Relaxed structures from a DFT study of an adlayer of CH3 on Mo(321)

They can include metastable forms and reference structures, such as a clean host or a free molecule. Learned potentials proposed many of the starting structures, and made any amorphous part.

A slab (CH3Mo66), relaxed in rev-vdW-DF2 with the first 30 atoms held:
70
Lattice="9.9571 0 0 -1.9914 11.1768 0 0 0 25" pbc="T T F"
Mo 0 0 6
Mo 7.966 1.863 6
Mo 5.974 3.726 6
Mo 3.983 5.588 6
Mo 1.991 7.451 6
Mo 0 9.314 6
Mo 2.987 0.532 6.841
Mo 0.996 2.395 6.841
Mo 8.961 4.258 6.841
Mo 6.97 6.121 6.841
Mo 4.978 7.983 6.841
Mo 2.987 9.846 6.841
Mo 5.974 1.065 7.683
Mo 3.983 2.927 7.683
Mo 1.991 4.79 7.683
Mo 0 6.653 7.683
Mo 7.966 8.516 7.683
Mo 5.974 10.379 7.683
Mo 8.961 1.597 8.525
Mo 6.97 3.46 8.525
Mo 4.978 5.322 8.525
Mo 2.987 7.185 8.525
Mo 0.996 9.048 8.525
Mo -0.996 10.911 8.525
Mo 3.983 0.266 9.366
Mo 1.991 2.129 9.366
Mo 0 3.992 9.366
Mo 7.966 5.854 9.366
Mo 5.974 7.717 9.366
Mo 3.983 9.58 9.366
Mo 6.993 0.786 10.217
Mo 5 2.654 10.213
Mo 3.009 4.515 10.217
Mo 1.018 6.379 10.218
Mo -0.973 8.242 10.223
Mo 6.992 10.103 10.221
Mo 0.039 1.303 11.072
Mo 8.005 3.165 11.069
Mo 6.02 5.033 11.062
Mo 4.02 6.896 11.071
Mo 2.024 8.75 11.062
Mo 0.04 10.619 11.075
Mo 3.026 1.846 11.902
Mo 1.033 3.703 11.901
Mo -0.952 5.567 11.91
Mo 7.016 7.438 11.91
Mo 5.01 9.296 11.907
Mo 3.014 11.153 11.9
Mo 7.984 0.497 12.782
Mo 6.005 2.383 12.764
Mo 4.008 4.239 12.773
Mo 2.029 6.116 12.776
Mo 0.036 7.973 12.775
Mo 8.002 9.829 12.785
Mo 0.962 1.095 13.486
Mo 8.928 2.94 13.479
Mo 6.949 4.807 13.486
Mo 4.978 6.624 13.457
Mo 2.986 8.527 13.524
Mo 0.977 10.419 13.479
Mo 3.975 1.578 14.223
Mo 1.959 3.433 14.219
Mo -0.007 5.296 14.217
Mo 7.939 7.172 14.227
Mo 5.925 8.986 14.242
Mo 3.948 10.93 14.24
C 3.998 9.19 15.731
H 3.208 8.39 15.784
H 4.893 8.708 16.218
H 3.657 9.96 16.46

A slab (CH3Mo66), relaxed in rev-vdW-DF2 with the first 30 atoms held:
70
Lattice="9.9571 0 0 -1.9914 11.1768 0 0 0 25" pbc="T T F"
Mo 0 0 6
Mo 7.966 1.863 6
Mo 5.974 3.726 6
Mo 3.983 5.588 6
Mo 1.991 7.451 6
Mo 0 9.314 6
Mo 2.987 0.532 6.841
Mo 0.996 2.395 6.841
Mo 8.961 4.258 6.841
Mo 6.97 6.121 6.841
Mo 4.978 7.983 6.841
Mo 2.987 9.846 6.841
Mo 5.974 1.065 7.683
Mo 3.983 2.927 7.683
Mo 1.991 4.79 7.683
Mo 0 6.653 7.683
Mo 7.966 8.516 7.683
Mo 5.974 10.379 7.683
Mo 8.961 1.597 8.525
Mo 6.97 3.46 8.525
Mo 4.978 5.322 8.525
Mo 2.987 7.185 8.525
Mo 0.996 9.048 8.525
Mo -0.996 10.911 8.525
Mo 3.983 0.266 9.366
Mo 1.991 2.129 9.366
Mo 0 3.992 9.366
Mo 7.966 5.854 9.366
Mo 5.974 7.717 9.366
Mo 3.983 9.58 9.366
Mo 6.992 0.794 10.216
Mo 5.002 2.655 10.219
Mo 3.004 4.514 10.221
Mo 1.012 6.379 10.216
Mo -0.976 8.25 10.214
Mo 6.993 10.108 10.217
Mo 0.043 1.308 11.071
Mo 8.005 3.173 11.069
Mo 6.005 5.029 11.067
Mo 4.023 6.89 11.069
Mo 2.028 8.753 11.067
Mo 0.04 10.619 11.071
Mo 3.028 1.843 11.904
Mo 1.017 3.721 11.917
Mo -0.989 5.592 11.861
Mo 7.006 7.438 11.903
Mo 5.014 9.295 11.903
Mo 3.025 11.158 11.907
Mo 7.991 0.518 12.766
Mo 5.998 2.38 12.776
Mo 3.992 4.231 12.789
Mo 1.998 6.098 12.771
Mo 0.016 7.946 12.774
Mo 7.986 9.827 12.774
Mo 0.973 1.1 13.483
Mo 8.943 2.969 13.465
Mo 6.968 4.828 13.47
Mo 4.945 6.683 13.477
Mo 2.954 8.53 13.473
Mo 0.967 10.401 13.48
Mo 3.964 1.568 14.236
Mo 7.975 7.139 14.225
Mo 5.94 9.028 14.218
Mo 3.966 10.88 14.219
Mo 1.987 3.41 14.27
Mo 0.022 5.306 14.309
C 1.121 4.611 16.123
H 1.988 3.936 16.384
H 1.461 5.613 16.451
H 0.296 4.265 16.769

A slab (CH3Mo66), relaxed in rev-vdW-DF2 with the first 30 atoms held:
70
Lattice="9.9571 0 0 -1.9914 11.1768 0 0 0 25" pbc="T T F"
Mo 0 0 6
Mo 7.966 1.863 6
Mo 5.974 3.726 6
Mo 3.983 5.588 6
Mo 1.991 7.451 6
Mo 0 9.314 6
Mo 2.987 0.532 6.841
Mo 0.996 2.395 6.841
Mo 8.961 4.258 6.841
Mo 6.97 6.121 6.841
Mo 4.978 7.983 6.841
Mo 2.987 9.846 6.841
Mo 5.974 1.065 7.683
Mo 3.983 2.927 7.683
Mo 1.991 4.79 7.683
Mo 0 6.653 7.683
Mo 7.966 8.516 7.683
Mo 5.974 10.379 7.683
Mo 8.961 1.597 8.525
Mo 6.97 3.46 8.525
Mo 4.978 5.322 8.525
Mo 2.987 7.185 8.525
Mo 0.996 9.048 8.525
Mo -0.996 10.911 8.525
Mo 3.983 0.266 9.366
Mo 1.991 2.129 9.366
Mo 0 3.992 9.366
Mo 7.966 5.854 9.366
Mo 5.974 7.717 9.366
Mo 3.983 9.58 9.366
Mo 6.991 0.789 10.214
Mo 4.999 2.655 10.224
Mo 3.007 4.514 10.219
Mo 1.021 6.375 10.219
Mo -0.972 8.238 10.216
Mo 6.994 10.103 10.214
Mo 0.037 1.312 11.069
Mo 8.003 3.169 11.075
Mo 6.003 5.036 11.055
Mo 4.026 6.887 11.074
Mo 2.031 8.756 11.07
Mo 0.04 10.616 11.067
Mo 3.021 1.837 11.904
Mo 1.029 3.711 11.92
Mo -0.961 5.565 11.901
Mo 7.008 7.429 11.909
Mo 5.019 9.289 11.904
Mo 3.025 11.15 11.903
Mo 7.992 0.526 12.77
Mo 5.99 2.379 12.752
Mo 4.017 4.244 12.779
Mo 2.044 6.123 12.775
Mo 0.039 7.956 12.773
Mo 8.003 9.838 12.767
Mo 0.975 1.093 13.484
Mo 8.938 2.92 13.527
Mo 6.962 4.816 13.508
Mo 4.976 6.669 13.492
Mo 2.962 8.542 13.488
Mo 0.971 10.389 13.485
Mo 3.962 1.566 14.215
Mo 1.989 3.443 14.222
Mo -0.062 5.287 14.223
Mo 7.935 7.256 14.229
Mo 5.958 9.034 14.228
Mo 3.965 10.883 14.218
C 8.187 3.933 15.444
H 7.138 4.253 15.69
H 8.265 2.9 15.85
H 8.841 4.562 16.107

A slab (CH3Mo66), relaxed in rev-vdW-DF2 with the first 30 atoms held:
70
Lattice="9.9571 0 0 -1.9914 11.1768 0 0 0 25" pbc="T T F"
Mo 0 0 6
Mo 7.966 1.863 6
Mo 5.974 3.726 6
Mo 3.983 5.588 6
Mo 1.991 7.451 6
Mo 0 9.314 6
Mo 2.987 0.532 6.841
Mo 0.996 2.395 6.841
Mo 8.961 4.258 6.841
Mo 6.97 6.121 6.841
Mo 4.978 7.983 6.841
Mo 2.987 9.846 6.841
Mo 5.974 1.065 7.683
Mo 3.983 2.927 7.683
Mo 1.991 4.79 7.683
Mo 0 6.653 7.683
Mo 7.966 8.516 7.683
Mo 5.974 10.379 7.683
Mo 8.961 1.597 8.525
Mo 6.97 3.46 8.525
Mo 4.978 5.322 8.525
Mo 2.987 7.185 8.525
Mo 0.996 9.048 8.525
Mo -0.996 10.911 8.525
Mo 3.983 0.266 9.366
Mo 1.991 2.129 9.366
Mo 0 3.992 9.366
Mo 7.966 5.854 9.366
Mo 5.974 7.717 9.366
Mo 3.983 9.58 9.366
Mo 6.989 0.793 10.212
Mo 4.992 2.661 10.23
Mo 3.01 4.508 10.227
Mo 1.023 6.375 10.222
Mo -0.968 8.242 10.206
Mo 6.988 10.106 10.208
Mo 0.033 1.307 11.063
Mo 8 3.175 11.071
Mo 6.01 5.031 11.076
Mo 4.029 6.882 11.078
Mo 2.035 8.751 11.068
Mo 0.037 10.618 11.06
Mo 3.024 1.837 11.911
Mo 1.035 3.7 11.912
Mo -0.946 5.573 11.898
Mo 7.015 7.425 11.909
Mo 5.017 9.305 11.892
Mo 3.025 11.144 11.897
Mo 8 9.83 12.75
Mo 7.992 0.524 12.771
Mo 5.994 2.337 12.765
Mo 4.015 4.24 12.847
Mo 2.026 6.104 12.77
Mo 0.033 7.967 12.775
Mo 0.948 1.071 13.482
Mo 8.914 2.954 13.482
Mo 6.944 4.771 13.511
Mo 5 6.738 13.512
Mo 2.966 8.529 13.486
Mo 0.965 10.401 13.48
Mo 3.94 1.507 14.225
Mo 1.914 3.378 14.226
Mo -0.038 5.317 14.217
Mo 7.979 7.194 14.218
Mo 5.971 9.059 14.218
Mo 3.962 10.868 14.226
C 5.097 5.008 14.967
H 4.296 4.226 15.117
H 6.008 4.553 15.46
H 4.793 5.865 15.622

A slab (C4H12Mo66), relaxed in rev-vdW-DF2 with the first 30 atoms held:
82
Lattice="9.9571 0 0 -1.9914 11.1768 0 0 0 25" pbc="T T F"
Mo 0 0 6
Mo 7.966 1.863 6
Mo 5.974 3.726 6
Mo 3.983 5.588 6
Mo 1.991 7.451 6
Mo 0 9.314 6
Mo 2.987 0.532 6.841
Mo 0.996 2.395 6.841
Mo 8.961 4.258 6.841
Mo 6.97 6.121 6.841
Mo 4.978 7.983 6.841
Mo 2.987 9.846 6.841
Mo 5.974 1.065 7.683
Mo 3.983 2.927 7.683
Mo 1.991 4.79 7.683
Mo 0 6.653 7.683
Mo 7.966 8.516 7.683
Mo 5.974 10.379 7.683
Mo 8.961 1.597 8.525
Mo 6.97 3.46 8.525
Mo 4.978 5.322 8.525
Mo 2.987 7.185 8.525
Mo 0.996 9.048 8.525
Mo -0.996 10.911 8.525
Mo 3.983 0.266 9.366
Mo 1.991 2.129 9.366
Mo 0 3.992 9.366
Mo 7.966 5.854 9.366
Mo 5.974 7.717 9.366
Mo 3.983 9.58 9.366
Mo 6.983 0.809 10.215
Mo 4.99 2.67 10.228
Mo 3.005 4.524 10.229
Mo 1.015 6.386 10.225
Mo -0.975 8.259 10.21
Mo 6.985 10.117 10.212
Mo 0.026 1.312 11.058
Mo 8.002 3.181 11.073
Mo 6.004 5.038 11.075
Mo 4.027 6.891 11.07
Mo 2.026 8.758 11.065
Mo 0.039 10.625 11.06
Mo -0.976 5.599 11.848
Mo 4.985 9.33 11.843
Mo 4.992 -0.001 11.905
Mo 2.993 1.866 11.859
Mo 1.016 3.732 11.917
Mo 6.992 7.454 11.913
Mo 7.959 0.485 12.781
Mo 5.97 2.332 12.764
Mo 3.978 4.206 12.837
Mo 1.996 6.101 12.764
Mo 0.001 7.935 12.783
Mo 7.969 9.821 12.756
Mo 0.984 1.102 13.456
Mo 8.924 2.97 13.458
Mo 6.967 4.803 13.493
Mo 4.997 6.753 13.489
Mo 3 8.561 13.459
Mo 0.97 10.429 13.459
Mo 3.963 1.516 14.324
Mo 1.949 3.346 14.285
Mo -0.005 5.31 14.305
Mo 8.004 7.156 14.267
Mo 6.009 9.036 14.321
Mo 3.996 10.836 14.275
C 5.123 5.033 14.964
H 4.326 4.248 15.112
H 6.036 4.591 15.462
H 4.809 5.893 15.611
C 5.099 0.85 16.131
C 1.091 4.588 16.12
C 7.135 8.363 16.132
H 5.988 0.193 16.37
H 1.846 3.796 16.404
H 8.077 7.779 16.353
H 5.425 1.854 16.47
H 1.542 5.539 16.463
H 7.396 9.389 16.457
H 0.213 4.347 16.748
H 4.298 0.478 16.794
H 6.373 7.945 16.813

A slab (C4H12Mo66), relaxed in rev-vdW-DF2 with the first 30 atoms held:
82
Lattice="9.9571 0 0 -1.9914 11.1768 0 0 0 25" pbc="T T F"
Mo 0 0 6
Mo 7.966 1.863 6
Mo 5.974 3.726 6
Mo 3.983 5.588 6
Mo 1.991 7.451 6
Mo 0 9.314 6
Mo 2.987 0.532 6.841
Mo 0.996 2.395 6.841
Mo 8.961 4.258 6.841
Mo 6.97 6.121 6.841
Mo 4.978 7.983 6.841
Mo 2.987 9.846 6.841
Mo 5.974 1.065 7.683
Mo 3.983 2.927 7.683
Mo 1.991 4.79 7.683
Mo 0 6.653 7.683
Mo 7.966 8.516 7.683
Mo 5.974 10.379 7.683
Mo 8.961 1.597 8.525
Mo 6.97 3.46 8.525
Mo 4.978 5.322 8.525
Mo 2.987 7.185 8.525
Mo 0.996 9.048 8.525
Mo -0.996 10.911 8.525
Mo 3.983 0.266 9.366
Mo 1.991 2.129 9.366
Mo 0 3.992 9.366
Mo 7.966 5.854 9.366
Mo 5.974 7.717 9.366
Mo 3.983 9.58 9.366
Mo 6.985 0.806 10.218
Mo 5 2.662 10.223
Mo 3.004 4.527 10.221
Mo 1.017 6.387 10.216
Mo -0.98 8.256 10.213
Mo 6.986 10.117 10.22
Mo 0.025 1.318 11.05
Mo 8.01 3.17 11.067
Mo 6.009 5.038 11.065
Mo 4.023 6.896 11.067
Mo 2.02 8.77 11.069
Mo 0.04 10.626 11.07
Mo 4.99 0.012 11.927
Mo 3 1.863 11.867
Mo 1.014 3.729 11.916
Mo -0.983 5.592 11.853
Mo 6.984 7.455 11.909
Mo 4.979 9.317 11.853
Mo 7.95 9.825 12.737
Mo 7.962 0.493 12.776
Mo 6 2.397 12.773
Mo 3.991 4.207 12.784
Mo 2.001 6.104 12.766
Mo -0.008 7.943 12.776
Mo 1.014 1.121 13.491
Mo 8.966 2.973 13.469
Mo 6.986 4.843 13.458
Mo 4.964 6.697 13.464
Mo 2.994 8.569 13.459
Mo 0.965 10.403 13.515
Mo 3.945 1.559 14.324
Mo 2.011 3.461 14.281
Mo 0.015 5.313 14.319
Mo 7.985 7.127 14.27
Mo 5.986 9.024 14.301
Mo 4.008 10.884 14.265
C 2.079 0.132 15.436
H 1.004 0.4 15.625
H 0.188 10.265 15.812
H 2.661 0.779 16.136
C 5.327 0.985 16.077
C 1.159 4.666 16.136
C 7.131 8.366 16.11
H 6.427 0.77 16.171
H 5.29 2.067 16.328
H 2.091 4.075 16.376
H 1.427 5.694 16.448
H 8.009 7.697 16.356
H 7.468 9.368 16.437
H 0.381 4.263 16.807
H 6.324 8.014 16.777
H 4.818 0.411 16.868

A slab (C4H12Mo66), relaxed in rev-vdW-DF2 with the first 30 atoms held:
82
Lattice="9.9571 0 0 -1.9914 11.1768 0 0 0 25" pbc="T T F"
Mo 0 0 6
Mo 7.966 1.863 6
Mo 5.974 3.726 6
Mo 3.983 5.588 6
Mo 1.991 7.451 6
Mo 0 9.314 6
Mo 2.987 0.532 6.841
Mo 0.996 2.395 6.841
Mo 8.961 4.258 6.841
Mo 6.97 6.121 6.841
Mo 4.978 7.983 6.841
Mo 2.987 9.846 6.841
Mo 5.974 1.065 7.683
Mo 3.983 2.927 7.683
Mo 1.991 4.79 7.683
Mo 0 6.653 7.683
Mo 7.966 8.516 7.683
Mo 5.974 10.379 7.683
Mo 8.961 1.597 8.525
Mo 6.97 3.46 8.525
Mo 4.978 5.322 8.525
Mo 2.987 7.185 8.525
Mo 0.996 9.048 8.525
Mo -0.996 10.911 8.525
Mo 3.983 0.266 9.366
Mo 1.991 2.129 9.366
Mo 0 3.992 9.366
Mo 7.966 5.854 9.366
Mo 5.974 7.717 9.366
Mo 3.983 9.58 9.366
Mo 6.988 0.798 10.219
Mo 4.995 2.665 10.216
Mo 3.005 4.528 10.213
Mo 1.008 6.398 10.222
Mo -0.978 8.255 10.222
Mo 6.988 10.117 10.219
Mo 0.043 1.309 11.064
Mo 7.997 3.174 11.061
Mo 6.014 5.042 11.064
Mo 4.01 6.905 11.071
Mo 2.027 8.769 11.061
Mo 0.034 10.617 11.069
Mo 1 3.728 11.849
Mo 4.985 -0.001 11.86
Mo 3.005 1.869 11.91
Mo -0.988 5.6 11.909
Mo 6.973 7.46 11.868
Mo 4.994 9.317 11.924
Mo 1.966 6.074 12.75
Mo 7.982 0.512 12.755
Mo 5.972 2.358 12.774
Mo 3.973 4.248 12.759
Mo 0.007 7.968 12.773
Mo 7.97 9.814 12.797
Mo 0.982 1.12 13.459
Mo 8.973 2.973 13.454
Mo 6.953 4.841 13.463
Mo 4.976 6.67 13.488
Mo 3.005 8.572 13.521
Mo 1.029 10.422 13.47
Mo 4.002 1.553 14.275
Mo 2.006 3.436 14.315
Mo 0.007 5.258 14.263
Mo 7.982 7.173 14.31
Mo 5.967 9.015 14.285
Mo 4.012 10.97 14.318
C 4.075 7.46 15.432
H 3.032 7.85 15.618
H 4.024 6.396 15.744
C 3.122 2.766 16.13
C -0.84 6.485 16.112
C 5.292 10.491 16.071
H 7.575 0.37 16.237
H 4.717 7.976 16.172
H 6.254 9.934 16.263
H 4.015 2.117 16.374
H 0.014 5.79 16.367
H -0.48 7.478 16.44
H 3.439 3.773 16.466
H 2.318 2.393 16.788
H 8.29 6.152 16.767
H 4.588 10.174 16.863

A slab (C4H12Mo66), relaxed in rev-vdW-DF2 with the first 30 atoms held:
82
Lattice="9.9571 0 0 -1.9914 11.1768 0 0 0 25" pbc="T T F"
Mo 0 0 6
Mo 7.966 1.863 6
Mo 5.974 3.726 6
Mo 3.983 5.588 6
Mo 1.991 7.451 6
Mo 0 9.314 6
Mo 2.987 0.532 6.841
Mo 0.996 2.395 6.841
Mo 8.961 4.258 6.841
Mo 6.97 6.121 6.841
Mo 4.978 7.983 6.841
Mo 2.987 9.846 6.841
Mo 5.974 1.065 7.683
Mo 3.983 2.927 7.683
Mo 1.991 4.79 7.683
Mo 0 6.653 7.683
Mo 7.966 8.516 7.683
Mo 5.974 10.379 7.683
Mo 8.961 1.597 8.525
Mo 6.97 3.46 8.525
Mo 4.978 5.322 8.525
Mo 2.987 7.185 8.525
Mo 0.996 9.048 8.525
Mo -0.996 10.911 8.525
Mo 3.983 0.266 9.366
Mo 1.991 2.129 9.366
Mo 0 3.992 9.366
Mo 7.966 5.854 9.366
Mo 5.974 7.717 9.366
Mo 3.983 9.58 9.366
Mo 6.985 0.799 10.219
Mo 4.998 2.668 10.214
Mo 3.005 4.533 10.223
Mo 1.01 6.388 10.219
Mo -0.976 8.256 10.214
Mo 6.988 10.122 10.223
Mo 0.036 1.308 11.065
Mo 8.007 3.174 11.072
Mo 6.011 5.036 11.062
Mo 4.018 6.896 11.065
Mo 2.033 8.763 11.072
Mo 0.037 10.624 11.062
Mo 2.993 1.871 11.839
Mo 6.976 7.46 11.839
Mo 4.982 0.018 11.895
Mo 1.012 3.733 11.908
Mo -0.992 5.606 11.895
Mo 4.994 9.321 11.908
Mo 7.951 0.506 12.787
Mo 5.967 2.359 12.768
Mo 3.978 4.212 12.773
Mo 1.977 6.094 12.787
Mo -0.007 7.948 12.767
Mo 7.961 9.8 12.773
Mo 0.997 1.107 13.452
Mo 8.938 2.972 13.45
Mo 6.983 4.849 13.461
Mo 4.979 6.696 13.452
Mo 2.963 8.561 13.451
Mo 1.009 10.438 13.461
Mo 4.025 1.556 14.31
Mo 1.962 3.391 14.258
Mo 8.007 7.145 14.31
Mo 5.946 8.979 14.259
Mo 0.019 5.339 14.372
Mo 4.002 10.928 14.372
C 5.263 1.186 16.148
C -0.71 6.776 16.148
H 4.931 2.257 16.23
C 1.021 4.255 16.17
H -1.043 7.847 16.228
C 5.008 9.846 16.17
H 6.345 1.261 16.354
H 1.52 3.257 16.356
H 0.372 6.852 16.352
H 5.505 8.847 16.356
H 0.039 4.117 16.655
H 1.609 4.989 16.744
H 4.026 9.71 16.657
H 5.597 10.58 16.742
H 4.774 0.626 16.96
H 8.759 6.217 16.961

A slab (C6H18Mo66), relaxed in rev-vdW-DF2 with the first 30 atoms held:
90
Lattice="9.9571 0 0 -1.9914 11.1768 0 0 0 25" pbc="T T F"
Mo 0 0 6
Mo 7.966 1.863 6
Mo 5.974 3.726 6
Mo 3.983 5.588 6
Mo 1.991 7.451 6
Mo 0 9.314 6
Mo 2.987 0.532 6.841
Mo 0.996 2.395 6.841
Mo 8.961 4.258 6.841
Mo 6.97 6.121 6.841
Mo 4.978 7.983 6.841
Mo 2.987 9.846 6.841
Mo 5.974 1.065 7.683
Mo 3.983 2.927 7.683
Mo 1.991 4.79 7.683
Mo 0 6.653 7.683
Mo 7.966 8.516 7.683
Mo 5.974 10.379 7.683
Mo 8.961 1.597 8.525
Mo 6.97 3.46 8.525
Mo 4.978 5.322 8.525
Mo 2.987 7.185 8.525
Mo 0.996 9.048 8.525
Mo -0.996 10.911 8.525
Mo 3.983 0.266 9.366
Mo 1.991 2.129 9.366
Mo 0 3.992 9.366
Mo 7.966 5.854 9.366
Mo 5.974 7.717 9.366
Mo 3.983 9.58 9.366
Mo 6.986 0.802 10.218
Mo 4.994 2.668 10.22
Mo 3.003 4.527 10.218
Mo 1.011 6.394 10.22
Mo -0.98 8.253 10.219
Mo 6.985 10.119 10.22
Mo 0.034 1.325 11.05
Mo 6.008 5.05 11.05
Mo 2.025 8.776 11.05
Mo 7.994 3.175 11.07
Mo 4.011 6.901 11.07
Mo 0.028 10.626 11.07
Mo 4.975 0 11.866
Mo 2.999 1.865 11.915
Mo 0.992 3.725 11.865
Mo -0.984 5.59 11.915
Mo 6.966 7.451 11.866
Mo 4.99 9.316 11.915
Mo 7.977 0.527 12.751
Mo 5.969 2.378 12.755
Mo 3.995 4.252 12.751
Mo 1.986 6.104 12.755
Mo 0.012 7.978 12.751
Mo 7.96 9.829 12.755
Mo 1.02 1.13 13.518
Mo 8.993 2.938 13.497
Mo 6.994 4.855 13.518
Mo 5.01 6.663 13.497
Mo 3.011 8.581 13.518
Mo 1.027 10.389 13.497
Mo 3.967 1.573 14.278
Mo 2.013 3.531 14.309
Mo -0.016 5.298 14.278
Mo 7.988 7.257 14.309
Mo 5.958 9.023 14.278
Mo 4.005 10.983 14.309
C 2.136 0.048 15.432
C 8.113 3.775 15.433
C 4.129 7.501 15.433
H 1.085 0.422 15.616
H 7.062 4.148 15.617
H 3.078 7.873 15.617
H 8.081 2.71 15.75
H 4.099 6.436 15.749
H 0.112 10.161 15.75
C 3.308 3.069 16.061
C -0.673 6.795 16.061
C 5.299 10.52 16.062
H 7.589 0.396 16.238
H 2.768 0.573 16.176
H 4.269 2.506 16.246
H 3.606 4.121 16.237
H 8.745 4.298 16.177
H 0.288 6.231 16.244
H -0.375 7.847 16.235
H 4.762 8.025 16.177
H 6.259 9.956 16.246
H 2.608 2.75 16.856
H 8.585 6.477 16.857
H 4.599 10.203 16.857

A slab (C6H18Mo66), relaxed in rev-vdW-DF2 with the first 30 atoms held:
90
Lattice="9.9571 0 0 -1.9914 11.1768 0 0 0 25" pbc="T T F"
Mo 0 0 6
Mo 7.966 1.863 6
Mo 5.974 3.726 6
Mo 3.983 5.588 6
Mo 1.991 7.451 6
Mo 0 9.314 6
Mo 2.987 0.532 6.841
Mo 0.996 2.395 6.841
Mo 8.961 4.258 6.841
Mo 6.97 6.121 6.841
Mo 4.978 7.983 6.841
Mo 2.987 9.846 6.841
Mo 5.974 1.065 7.683
Mo 3.983 2.927 7.683
Mo 1.991 4.79 7.683
Mo 0 6.653 7.683
Mo 7.966 8.516 7.683
Mo 5.974 10.379 7.683
Mo 8.961 1.597 8.525
Mo 6.97 3.46 8.525
Mo 4.978 5.322 8.525
Mo 2.987 7.185 8.525
Mo 0.996 9.048 8.525
Mo -0.996 10.911 8.525
Mo 3.983 0.266 9.366
Mo 1.991 2.129 9.366
Mo 0 3.992 9.366
Mo 7.966 5.854 9.366
Mo 5.974 7.717 9.366
Mo 3.983 9.58 9.366
Mo 6.987 0.798 10.216
Mo 4.999 2.659 10.225
Mo 3.004 4.524 10.216
Mo 1.016 6.385 10.225
Mo -0.979 8.249 10.216
Mo 6.99 10.111 10.225
Mo 0.022 1.329 11.05
Mo 5.997 5.055 11.05
Mo 2.014 8.78 11.05
Mo 8.006 3.17 11.069
Mo 4.023 6.895 11.069
Mo 0.04 10.621 11.069
Mo 2.998 1.855 11.864
Mo 1.01 3.72 11.926
Mo -0.984 5.58 11.864
Mo 6.984 7.446 11.926
Mo 4.99 9.306 11.864
Mo 3.001 11.172 11.926
Mo 5.997 2.402 12.734
Mo 2.014 6.127 12.734
Mo 7.989 9.852 12.734
Mo 7.974 0.502 12.771
Mo 3.991 4.228 12.771
Mo 0.008 7.953 12.772
Mo 1.015 1.116 13.496
Mo 8.962 2.94 13.523
Mo 6.99 4.842 13.496
Mo 4.98 6.666 13.523
Mo 3.007 8.568 13.496
Mo 0.997 10.391 13.523
Mo 3.92 1.563 14.302
Mo 1.992 3.51 14.276
Mo -0.063 5.288 14.302
Mo 7.967 7.235 14.276
Mo 5.913 9.014 14.302
Mo 3.985 10.96 14.275
C 2.137 0.171 15.446
C 8.111 3.896 15.447
C 4.13 7.622 15.447
H 1.057 0.417 15.644
H 7.031 4.144 15.643
H 3.05 7.869 15.644
H 8.234 2.849 15.809
H 4.253 6.574 15.81
H 0.27 10.3 15.809
C 5.382 1.032 16.082
C 1.4 4.754 16.085
C 7.376 8.479 16.085
H 2.711 0.813 16.157
H 6.488 1.094 16.209
H 8.683 4.537 16.16
H 2.502 4.84 16.223
H 4.702 8.263 16.16
H -1.478 8.564 16.221
H 5.053 2.079 16.292
H 1.045 5.795 16.29
H 7.022 9.519 16.292
H 4.976 0.384 16.879
H 0.998 4.1 16.879
H 6.976 7.824 16.879

A slab (C6H18Mo66), relaxed in rev-vdW-DF2 with the first 30 atoms held:
90
Lattice="9.9571 0 0 -1.9914 11.1768 0 0 0 25" pbc="T T F"
Mo 0 0 6
Mo 7.966 1.863 6
Mo 5.974 3.726 6
Mo 3.983 5.588 6
Mo 1.991 7.451 6
Mo 0 9.314 6
Mo 2.987 0.532 6.841
Mo 0.996 2.395 6.841
Mo 8.961 4.258 6.841
Mo 6.97 6.121 6.841
Mo 4.978 7.983 6.841
Mo 2.987 9.846 6.841
Mo 5.974 1.065 7.683
Mo 3.983 2.927 7.683
Mo 1.991 4.79 7.683
Mo 0 6.653 7.683
Mo 7.966 8.516 7.683
Mo 5.974 10.379 7.683
Mo 8.961 1.597 8.525
Mo 6.97 3.46 8.525
Mo 4.978 5.322 8.525
Mo 2.987 7.185 8.525
Mo 0.996 9.048 8.525
Mo -0.996 10.911 8.525
Mo 3.983 0.266 9.366
Mo 1.991 2.129 9.366
Mo 0 3.992 9.366
Mo 7.966 5.854 9.366
Mo 5.974 7.717 9.366
Mo 3.983 9.58 9.366
Mo 6.984 0.807 10.21
Mo 4.99 2.675 10.217
Mo 2.997 4.534 10.234
Mo 1.018 6.382 10.228
Mo -0.978 8.247 10.22
Mo 6.988 10.123 10.208
Mo 0.033 1.323 11.049
Mo 7.989 3.177 11.068
Mo 6.007 5.05 11.06
Mo 4.014 6.899 11.073
Mo 2.037 8.76 11.062
Mo 0.03 10.628 11.066
Mo 4.976 0.015 11.847
Mo 6.986 7.451 11.846
Mo 2.996 1.857 11.909
Mo 0.991 3.725 11.876
Mo -0.972 5.585 11.923
Mo 5 9.318 11.903
Mo 7.965 0.523 12.744
Mo 0.014 7.97 12.746
Mo 7.956 9.808 12.741
Mo 5.959 2.366 12.759
Mo 3.996 4.201 12.752
Mo 2.01 6.101 12.847
Mo 1.009 1.128 13.522
Mo 8.963 2.92 13.499
Mo 6.972 4.849 13.516
Mo 5.014 6.662 13.497
Mo 3.024 8.63 13.488
Mo 1.007 10.39 13.484
Mo 3.971 1.551 14.273
Mo 1.98 3.46 14.314
Mo -0.074 5.239 14.298
Mo 7.971 7.258 14.306
Mo 6.018 9.04 14.259
Mo 4.026 10.919 14.313
C 3.16 6.915 14.957
H 2.344 6.142 15.088
C 2.1 0 15.433
C 8.074 3.759 15.43
H 4.062 6.455 15.458
H 1.054 0.388 15.614
H 7.019 4.118 15.614
H 2.854 7.77 15.614
H 8.058 2.694 15.748
H 0.055 10.112 15.741
C 3.299 3.023 16.063
C -0.719 6.777 16.072
C 5.16 10.264 16.129
H 2.738 0.513 16.178
H 4.253 2.447 16.245
H 3.608 4.071 16.245
H 8.705 4.291 16.172
H -0.359 7.811 16.242
H 0.188 6.146 16.295
H 6.073 9.639 16.356
H 7.452 0.102 16.459
H 4.379 9.878 16.809
H 2.6 2.706 16.858
H 8.498 6.518 16.852
